Relaxed surfaces of ZnBeC2N4 (I212121)

Miller indices refer to the conventional cell with roughly a = 8.0 Å, b = 8.3 Å, c = 5.2 Å. A slab's termination, or an adsorbate's site, needn't be the most stable one. Unless it was free, the lattice is the bulk crystal's, which may come from another functional.

A (110) slab (4 Be, 8 C, 16 N and 4 Zn atoms), relaxed in r2SCAN:
32
Lattice="5.1677 0 0 2.5838 5.8879 0 0 0 24.0194" pbc="T T F"
N 4.031 3.012 7.049
C 5.186 2.773 7.178
N 1.233 2.46 7.301
N 2.421 5.175 7.581
Zn 1.299 0.582 7.69
Be 2.59 3.387 7.739
C 6.53 5.559 8.058
N 5.483 5.876 8.592
N 2.728 3.191 9.553
C 3.802 3.526 10.019
Be 5.175 5.622 10.284
N 4.878 3.924 10.444
N 1.128 0.675 10.569
Zn 1.247 2.729 10.76
C 5.147 0.368 10.874
N 3.998 0.126 11.218
N 1.414 2.861 12.801
C 2.563 2.619 13.145
Zn 3.831 0.258 13.259
N 3.712 2.312 13.451
N 4.878 4.951 13.575
Be 5.175 3.253 13.736
C 3.802 5.349 14
N 2.728 5.684 14.466
N 5.483 2.999 15.427
C 6.53 3.316 15.961
Zn 3.883 2.405 16.329
Be 2.59 5.488 16.28
N 2.421 3.7 16.439
N 3.817 0.527 16.719
C 2.602 0.214 16.841
N 4.031 5.863 16.97
